Relaxed structures from a DFT study of these cases:
- the reaction RuCp2 → C10H9Ru* + H* (by C-H scission; RuCp2 = bis(cyclopentadienyl)ruthenium) on bare Ru(0001)
- bis(cyclopentadienyl)ruthenium adsorbed on bare Ru(0001)

They can include metastable forms and reference structures, such as a clean host or a free molecule. Learned potentials proposed many of the starting structures, and made any amorphous part.

A slab (C10H10Ru65), relaxed in r2SCAN+rVV10 with the first 32 atoms held:
85
Lattice="10.788 0 0 -5.394 9.3427 0 0 0 27.5" pbc="T T F"
Ru 0 1.557 6
Ru 2.697 1.557 6
Ru 5.394 1.557 6
Ru 8.091 1.557 6
Ru -1.348 3.893 6
Ru 1.348 3.893 6
Ru 4.045 3.893 6
Ru 6.743 3.893 6
Ru -2.697 6.228 6
Ru 0 6.228 6
Ru 2.697 6.228 6
Ru 5.394 6.228 6
Ru -4.045 8.564 6
Ru -1.348 8.564 6
Ru 1.348 8.564 6
Ru 4.045 8.564 6
Ru 1.348 0.779 8.126
Ru 4.045 0.779 8.126
Ru 6.743 0.779 8.126
Ru 9.44 0.779 8.126
Ru 0 3.114 8.126
Ru 2.697 3.114 8.126
Ru 5.394 3.114 8.126
Ru 8.091 3.114 8.126
Ru -1.348 5.45 8.126
Ru 1.348 5.45 8.126
Ru 4.045 5.45 8.126
Ru 6.743 5.45 8.126
Ru -2.697 7.786 8.126
Ru 0 7.786 8.126
Ru 2.697 7.786 8.126
Ru 5.394 7.786 8.126
Ru 1.353 3.895 10.245
Ru 6.731 3.899 10.249
Ru -2.692 6.216 10.237
Ru 0.003 6.233 10.244
Ru 2.694 6.232 10.246
Ru 5.398 6.233 10.236
Ru -4.049 8.582 10.249
Ru -1.343 8.568 10.248
Ru 4.046 8.557 10.22
Ru -0.004 1.561 10.251
Ru 2.672 1.553 10.274
Ru 5.397 1.56 10.254
Ru 8.094 1.564 10.261
Ru -1.342 3.898 10.258
Ru 4.046 3.896 10.257
Ru 1.351 8.565 10.258
Ru 9.379 0.749 12.328
Ru 4.094 0.813 12.294
Ru 6.733 0.757 12.296
Ru 5.362 3.124 12.289
Ru 8.099 3.123 12.343
Ru 0.014 3.167 12.315
Ru 2.732 3.152 12.305
Ru 1.345 5.444 12.298
Ru -1.33 5.474 12.28
Ru 4.038 5.45 12.289
Ru 6.721 5.451 12.275
Ru -2.648 7.758 12.327
Ru 0.019 7.796 12.297
Ru 2.696 7.801 12.292
Ru 5.379 7.799 12.337
Ru 1.379 0.826 12.479
C -3.678 8.551 14.085
H 7.407 3.73 14.176
H -2.798 7.793 14.181
C 5.754 8.096 14.44
Ru -0.756 1.842 14.497
C 1.947 0.525 14.632
C 8.256 3.284 14.747
H 2.944 0.911 14.82
H -1.067 4.989 14.846
H 5.647 7.098 14.867
C -1.405 4.035 15.232
C 5.182 9.204 15.254
C 0.823 0.847 15.499
H 7.348 1.37 15.495
C 8.14 2.101 15.56
H 4.432 8.942 15.991
C -0.838 3.342 16.31
H 0.997 1.348 16.445
C 9.189 2.153 16.521
H 0.04 3.644 16.861
H 9.377 1.417 17.288

A slab (C10H10Ru65), relaxed in r2SCAN+rVV10 with the first 32 atoms held:
85
Lattice="10.788 0 0 -5.394 9.3427 0 0 0 27.5" pbc="T T F"
Ru 0 1.557 6
Ru 2.697 1.557 6
Ru 5.394 1.557 6
Ru 8.091 1.557 6
Ru -1.348 3.893 6
Ru 1.348 3.893 6
Ru 4.045 3.893 6
Ru 6.743 3.893 6
Ru -2.697 6.228 6
Ru 0 6.228 6
Ru 2.697 6.228 6
Ru 5.394 6.228 6
Ru -4.045 8.564 6
Ru -1.348 8.564 6
Ru 1.348 8.564 6
Ru 4.045 8.564 6
Ru 1.348 0.779 8.126
Ru 4.045 0.779 8.126
Ru 6.743 0.779 8.126
Ru 9.44 0.779 8.126
Ru 0 3.114 8.126
Ru 2.697 3.114 8.126
Ru 5.394 3.114 8.126
Ru 8.091 3.114 8.126
Ru -1.348 5.45 8.126
Ru 1.348 5.45 8.126
Ru 4.045 5.45 8.126
Ru 6.743 5.45 8.126
Ru -2.697 7.786 8.126
Ru 0 7.786 8.126
Ru 2.697 7.786 8.126
Ru 5.394 7.786 8.126
Ru 2.695 1.558 10.224
Ru 8.081 1.563 10.248
Ru 4.036 3.892 10.245
Ru 6.752 3.904 10.223
Ru -2.702 6.215 10.224
Ru -0.01 6.234 10.248
Ru 2.688 6.236 10.242
Ru -4.05 8.573 10.244
Ru 4.034 8.568 10.242
Ru 0.01 1.554 10.257
Ru 5.385 1.56 10.27
Ru -1.352 3.895 10.26
Ru 1.357 3.886 10.258
Ru 5.386 6.233 10.264
Ru -1.355 8.571 10.268
Ru 1.343 8.568 10.257
Ru 4.055 0.772 12.331
Ru 6.749 0.753 12.298
Ru 9.383 0.807 12.287
Ru -0.025 3.129 12.296
Ru 8.106 3.129 12.289
Ru -1.354 5.43 12.29
Ru 6.763 5.439 12.279
Ru 1.295 5.485 12.287
Ru 4.013 5.47 12.317
Ru 0.026 7.793 12.298
Ru 2.666 7.803 12.29
Ru 5.361 7.802 12.317
Ru 1.282 0.774 12.41
Ru 5.435 3.1 12.361
Ru 2.669 3.172 12.416
Ru -2.665 7.76 12.36
H 5.737 3.472 14.112
H -2.82 7.323 14.102
C 3.497 4.106 14.152
H 3.802 5.23 14.194
H 5.466 8.107 14.192
C -4.506 8.94 14.152
C 4.611 3.141 14.323
C -3.11 8.463 14.324
Ru 2.645 1.577 14.61
C 0.747 0.595 15.244
C 2.556 3.723 15.235
H -0.162 1.152 15.426
H 1.622 4.236 15.419
C 4.439 2.433 15.563
C -2.592 8.946 15.575
H 5.184 1.788 16.007
H -1.662 8.621 16.019
C 1.793 0.399 16.196
C 3.244 2.909 16.185
H 1.82 0.777 17.207
H 2.93 2.698 17.196

A slab (C10H10Ru65), relaxed in r2SCAN+rVV10 with the first 32 atoms held:
85
Lattice="10.788 0 0 -5.394 9.3427 0 0 0 27.5" pbc="T T F"
Ru 0 1.557 6
Ru 2.697 1.557 6
Ru 5.394 1.557 6
Ru 8.091 1.557 6
Ru -1.348 3.893 6
Ru 1.348 3.893 6
Ru 4.045 3.893 6
Ru 6.743 3.893 6
Ru -2.697 6.228 6
Ru 0 6.228 6
Ru 2.697 6.228 6
Ru 5.394 6.228 6
Ru -4.045 8.564 6
Ru -1.348 8.564 6
Ru 1.348 8.564 6
Ru 4.045 8.564 6
Ru 1.348 0.779 8.126
Ru 4.045 0.779 8.126
Ru 6.743 0.779 8.126
Ru 9.44 0.779 8.126
Ru 0 3.114 8.126
Ru 2.697 3.114 8.126
Ru 5.394 3.114 8.126
Ru 8.091 3.114 8.126
Ru -1.348 5.45 8.126
Ru 1.348 5.45 8.126
Ru 4.045 5.45 8.126
Ru 6.743 5.45 8.126
Ru -2.697 7.786 8.126
Ru 0 7.786 8.126
Ru 2.697 7.786 8.126
Ru 5.394 7.786 8.126
Ru 2.697 1.557 10.247
Ru 2.694 6.229 10.245
Ru 1.346 8.566 10.246
Ru 4.044 8.566 10.245
Ru -0.005 1.557 10.256
Ru 5.391 1.553 10.258
Ru 8.089 1.555 10.256
Ru -1.349 3.893 10.26
Ru 1.346 3.897 10.255
Ru 4.041 3.894 10.257
Ru 6.739 3.893 10.257
Ru -2.699 6.232 10.257
Ru 0.001 6.232 10.256
Ru 5.389 6.232 10.255
Ru -4.048 8.567 10.257
Ru -1.347 8.569 10.258
Ru 1.333 0.768 12.323
Ru 6.764 0.773 12.298
Ru 9.406 0.773 12.298
Ru -0.047 3.141 12.294
Ru 2.698 3.133 12.323
Ru 5.434 3.137 12.287
Ru 8.088 3.109 12.306
Ru -1.346 5.456 12.306
Ru 1.337 5.482 12.298
Ru 4.052 5.475 12.295
Ru 6.733 5.456 12.304
Ru -2.697 7.74 12.287
Ru 0.016 7.77 12.298
Ru 2.696 7.786 12.31
Ru 5.376 7.767 12.295
Ru 4.057 0.772 12.352
C 1.603 2.192 14.608
C 3.174 0.444 14.712
C 1.75 0.746 14.675
C 3.901 1.698 14.71
H 0.67 2.732 14.713
C 2.93 2.784 14.675
H 0.95 0.034 14.828
H 3.15 3.832 14.827
H 4.963 1.817 14.866
H -1.794 8.806 14.866
Ru 2.607 1.611 16.497
H 0.257 1.573 18.208
H 1.773 3.8 18.216
C 2.209 0.475 18.305
C 3.551 0.961 18.335
C 1.335 1.605 18.255
C 3.51 2.389 18.312
C 2.138 2.786 18.26
H 4.363 3.049 18.321
H -3.486 8.781 18.306
H 4.443 0.354 18.358

A slab (C10H10Ru65), relaxed in r2SCAN+rVV10 with the first 32 atoms held:
85
Lattice="10.788 0 0 -5.394 9.3427 0 0 0 27.5" pbc="T T F"
Ru 0 1.557 6
Ru 2.697 1.557 6
Ru 5.394 1.557 6
Ru 8.091 1.557 6
Ru -1.348 3.893 6
Ru 1.348 3.893 6
Ru 4.045 3.893 6
Ru 6.743 3.893 6
Ru -2.697 6.228 6
Ru 0 6.228 6
Ru 2.697 6.228 6
Ru 5.394 6.228 6
Ru -4.045 8.564 6
Ru -1.348 8.564 6
Ru 1.348 8.564 6
Ru 4.045 8.564 6
Ru 1.348 0.779 8.126
Ru 4.045 0.779 8.126
Ru 6.743 0.779 8.126
Ru 9.44 0.779 8.126
Ru 0 3.114 8.126
Ru 2.697 3.114 8.126
Ru 5.394 3.114 8.126
Ru 8.091 3.114 8.126
Ru -1.348 5.45 8.126
Ru 1.348 5.45 8.126
Ru 4.045 5.45 8.126
Ru 6.743 5.45 8.126
Ru -2.697 7.786 8.126
Ru 0 7.786 8.126
Ru 2.697 7.786 8.126
Ru 5.394 7.786 8.126
Ru 1.346 3.894 10.246
Ru -0.003 6.23 10.245
Ru 2.696 6.23 10.245
Ru -4.047 8.567 10.246
Ru 0.002 1.56 10.259
Ru 2.69 1.56 10.258
Ru 5.389 1.559 10.257
Ru 8.092 1.558 10.258
Ru -1.348 3.896 10.256
Ru 4.04 3.896 10.256
Ru 6.74 3.895 10.259
Ru -2.696 6.229 10.255
Ru 5.389 6.228 10.254
Ru -1.352 8.563 10.258
Ru 1.346 8.562 10.255
Ru 4.044 8.565 10.258
Ru 1.346 0.8 12.347
Ru 4.082 0.807 12.286
Ru 6.739 0.773 12.304
Ru 9.397 0.808 12.289
Ru -0.009 3.142 12.299
Ru 2.699 3.14 12.299
Ru 5.385 3.12 12.305
Ru 8.094 3.12 12.306
Ru -1.33 5.431 12.298
Ru 4.022 5.43 12.297
Ru 6.74 5.403 12.293
Ru 1.345 5.455 12.31
Ru -2.685 7.785 12.328
Ru 0.022 7.785 12.295
Ru 2.667 7.785 12.296
Ru 5.374 7.782 12.32
C -4.005 7.299 14.615
C 0.582 0.161 14.728
C 2.029 0.216 14.735
H 6.822 6.22 14.709
C 5.575 8.106 14.679
C -2.86 8.194 14.685
H 4.57 7.732 14.821
H -1.831 7.897 14.831
H -0.086 0.999 14.866
H 2.632 1.1 14.884
Ru -4.053 8.449 16.506
H 6.91 6.093 18.209
C 1.979 0.071 18.338
C -3.96 7.167 18.255
H 4.614 7.507 18.256
H -1.823 7.842 18.268
C 5.611 7.917 18.284
C -2.872 8.094 18.29
C -4.842 9.304 18.336
H -0.147 0.783 18.359
H 2.545 0.989 18.363

A slab (C10H10Ru65), relaxed in r2SCAN+rVV10 with the first 32 atoms held:
85
Lattice="10.788 0 0 -5.394 9.3427 0 0 0 27.5" pbc="T T F"
Ru 0 1.557 6
Ru 2.697 1.557 6
Ru 5.394 1.557 6
Ru 8.091 1.557 6
Ru -1.348 3.893 6
Ru 1.348 3.893 6
Ru 4.045 3.893 6
Ru 6.743 3.893 6
Ru -2.697 6.228 6
Ru 0 6.228 6
Ru 2.697 6.228 6
Ru 5.394 6.228 6
Ru -4.045 8.564 6
Ru -1.348 8.564 6
Ru 1.348 8.564 6
Ru 4.045 8.564 6
Ru 1.348 0.779 8.126
Ru 4.045 0.779 8.126
Ru 6.743 0.779 8.126
Ru 9.44 0.779 8.126
Ru 0 3.114 8.126
Ru 2.697 3.114 8.126
Ru 5.394 3.114 8.126
Ru 8.091 3.114 8.126
Ru -1.348 5.45 8.126
Ru 1.348 5.45 8.126
Ru 4.045 5.45 8.126
Ru 6.743 5.45 8.126
Ru -2.697 7.786 8.126
Ru 0 7.786 8.126
Ru 2.697 7.786 8.126
Ru 5.394 7.786 8.126
Ru 2.692 1.557 10.246
Ru 5.389 1.552 10.243
Ru -1.358 3.892 10.244
Ru 4.034 3.891 10.243
Ru 6.751 3.883 10.238
Ru 0.005 6.229 10.249
Ru 2.713 6.229 10.228
Ru 5.389 6.229 10.247
Ru -4.048 8.567 10.248
Ru 1.343 8.557 10.246
Ru -0.009 1.559 10.257
Ru 8.083 1.567 10.253
Ru 1.345 3.896 10.259
Ru -2.697 6.228 10.267
Ru -1.359 8.565 10.254
Ru 4.043 8.568 10.256
Ru 6.732 0.714 12.281
Ru 9.421 0.744 12.293
Ru 1.347 0.757 12.297
Ru 4.029 0.764 12.298
Ru -0.043 3.11 12.305
Ru 2.723 3.089 12.284
Ru 5.37 3.095 12.329
Ru 4.031 5.447 12.305
Ru -1.358 5.457 12.311
Ru 6.731 5.491 12.31
Ru -2.704 7.823 12.293
Ru -0.023 7.818 12.286
Ru 2.7 7.811 12.316
Ru 5.393 7.811 12.291
Ru 8.077 3.08 12.444
Ru 1.319 5.42 12.396
H 2.683 6.243 13.364
H 5.58 3.022 14.136
C 6.736 3.356 14.097
C 0.513 4.968 14.215
H 6.413 5.649 14.299
H 1.105 2.805 14.551
C 6.958 4.733 14.628
C 0.601 3.696 14.914
Ru -1.589 4.196 14.856
H 7.663 1.485 14.996
H -0.39 6.893 14.957
C 7.535 2.558 15.062
C -0.16 5.853 15.148
C 7.421 4.68 15.969
C 7.783 3.321 16.231
C 0.061 3.828 16.226
C -0.377 5.176 16.381
H 7.443 5.503 16.667
H 0.038 3.053 16.977
H 8.164 2.937 17.166
H -0.811 5.604 17.273

A slab (C10H10Ru65), relaxed in r2SCAN+rVV10 with the first 32 atoms held:
85
Lattice="10.788 0 0 -5.394 9.3427 0 0 0 27.5" pbc="T T F"
Ru 0 1.557 6
Ru 2.697 1.557 6
Ru 5.394 1.557 6
Ru 8.091 1.557 6
Ru -1.348 3.893 6
Ru 1.348 3.893 6
Ru 4.045 3.893 6
Ru 6.743 3.893 6
Ru -2.697 6.228 6
Ru 0 6.228 6
Ru 2.697 6.228 6
Ru 5.394 6.228 6
Ru -4.045 8.564 6
Ru -1.348 8.564 6
Ru 1.348 8.564 6
Ru 4.045 8.564 6
Ru 1.348 0.779 8.126
Ru 4.045 0.779 8.126
Ru 6.743 0.779 8.126
Ru 9.44 0.779 8.126
Ru 0 3.114 8.126
Ru 2.697 3.114 8.126
Ru 5.394 3.114 8.126
Ru 8.091 3.114 8.126
Ru -1.348 5.45 8.126
Ru 1.348 5.45 8.126
Ru 4.045 5.45 8.126
Ru 6.743 5.45 8.126
Ru -2.697 7.786 8.126
Ru 0 7.786 8.126
Ru 2.697 7.786 8.126
Ru 5.394 7.786 8.126
Ru 1.347 3.893 10.246
Ru -0.003 6.23 10.245
Ru 2.696 6.23 10.244
Ru -4.047 8.567 10.246
Ru 0.002 1.559 10.259
Ru 2.69 1.56 10.258
Ru 5.39 1.559 10.258
Ru 8.091 1.558 10.258
Ru -1.348 3.896 10.256
Ru 4.04 3.896 10.256
Ru 6.74 3.895 10.26
Ru -2.696 6.229 10.255
Ru 5.389 6.228 10.254
Ru -1.352 8.563 10.257
Ru 1.346 8.563 10.255
Ru 4.045 8.564 10.258
Ru 1.345 0.8 12.347
Ru 4.081 0.808 12.287
Ru 6.739 0.774 12.305
Ru 9.396 0.808 12.288
Ru -0.009 3.141 12.299
Ru 2.699 3.14 12.299
Ru 5.385 3.12 12.306
Ru 8.094 3.12 12.306
Ru -1.331 5.43 12.297
Ru 4.021 5.431 12.297
Ru 6.739 5.403 12.294
Ru 1.345 5.455 12.31
Ru -2.684 7.784 12.324
Ru 0.023 7.785 12.295
Ru 2.668 7.785 12.296
Ru 5.373 7.783 12.323
C -4.048 7.292 14.62
C 0.639 0.188 14.733
C 2.087 0.177 14.73
H 6.732 6.211 14.712
C -2.865 8.134 14.682
C 5.569 8.152 14.686
H -1.85 7.79 14.826
H 4.55 7.824 14.831
H 2.73 1.033 14.871
H 0.01 1.054 14.877
Ru -4.034 8.446 16.509
H 6.391 6.117 18.216
C 0.816 0.122 18.343
C 6.563 7.181 18.261
H -1.99 7.332 18.25
C -2.949 7.825 18.282
H 4.491 8.033 18.285
C 5.557 8.196 18.301
C -3.165 9.236 18.332
H 2.995 0.652 18.351
H 0.331 1.085 18.368

A slab (C10H10Ru65), relaxed in r2SCAN+rVV10 with the first 32 atoms held:
85
Lattice="10.788 0 0 -5.394 9.3427 0 0 0 27.5" pbc="T T F"
Ru 0 1.557 6
Ru 2.697 1.557 6
Ru 5.394 1.557 6
Ru 8.091 1.557 6
Ru -1.348 3.893 6
Ru 1.348 3.893 6
Ru 4.045 3.893 6
Ru 6.743 3.893 6
Ru -2.697 6.228 6
Ru 0 6.228 6
Ru 2.697 6.228 6
Ru 5.394 6.228 6
Ru -4.045 8.564 6
Ru -1.348 8.564 6
Ru 1.348 8.564 6
Ru 4.045 8.564 6
Ru 1.348 0.779 8.126
Ru 4.045 0.779 8.126
Ru 6.743 0.779 8.126
Ru 9.44 0.779 8.126
Ru 0 3.114 8.126
Ru 2.697 3.114 8.126
Ru 5.394 3.114 8.126
Ru 8.091 3.114 8.126
Ru -1.348 5.45 8.126
Ru 1.348 5.45 8.126
Ru 4.045 5.45 8.126
Ru 6.743 5.45 8.126
Ru -2.697 7.786 8.126
Ru 0 7.786 8.126
Ru 2.697 7.786 8.126
Ru 5.394 7.786 8.126
Ru -0.011 1.569 10.241
Ru 2.7 1.57 10.24
Ru -2.699 6.24 10.243
Ru 0.009 6.232 10.238
Ru -4.053 8.566 10.23
Ru -1.351 8.574 10.233
Ru 1.353 8.571 10.239
Ru 4.048 8.552 10.231
Ru 5.401 1.562 10.255
Ru 8.102 1.552 10.264
Ru -1.346 3.892 10.269
Ru 1.332 3.891 10.27
Ru 4.039 3.901 10.263
Ru 6.742 3.898 10.255
Ru 2.698 6.232 10.263
Ru 5.388 6.23 10.277
Ru 1.371 0.822 12.329
Ru 4.084 0.775 12.284
Ru 6.729 0.797 12.3
Ru 2.708 3.138 12.303
Ru 5.383 3.107 12.3
Ru 7.978 3.059 12.337
Ru 1.365 5.484 12.31
Ru 4.029 5.451 12.304
Ru 6.752 5.463 12.317
Ru -1.336 5.586 12.304
Ru -2.684 7.799 12.273
Ru -0.012 7.789 12.294
Ru 2.655 7.781 12.291
Ru 5.386 7.78 12.306
Ru 9.428 0.741 12.394
Ru -0.013 3.136 12.458
C 1.095 1.883 14.297
Ru -1.614 4.149 14.29
C 1.096 0.438 14.402
C 5.103 9.327 14.416
C 9.631 1.119 14.527
C -0.322 2.365 14.618
H 6.632 5.886 14.607
H 1.931 2.459 14.691
H 4.814 8.323 14.722
H -3.496 9.211 14.857
H 8.661 1.062 15.005
C 7.427 5.363 15.139
H -1.754 6.916 15.317
H 6.524 3.353 15.515
H -0.214 2.772 15.632
C -2.117 5.929 15.561
C 7.339 4.042 15.673
C -1.461 4.977 16.392
C 8.495 3.819 16.456
H -0.508 5.112 16.88
H 8.727 2.901 16.975
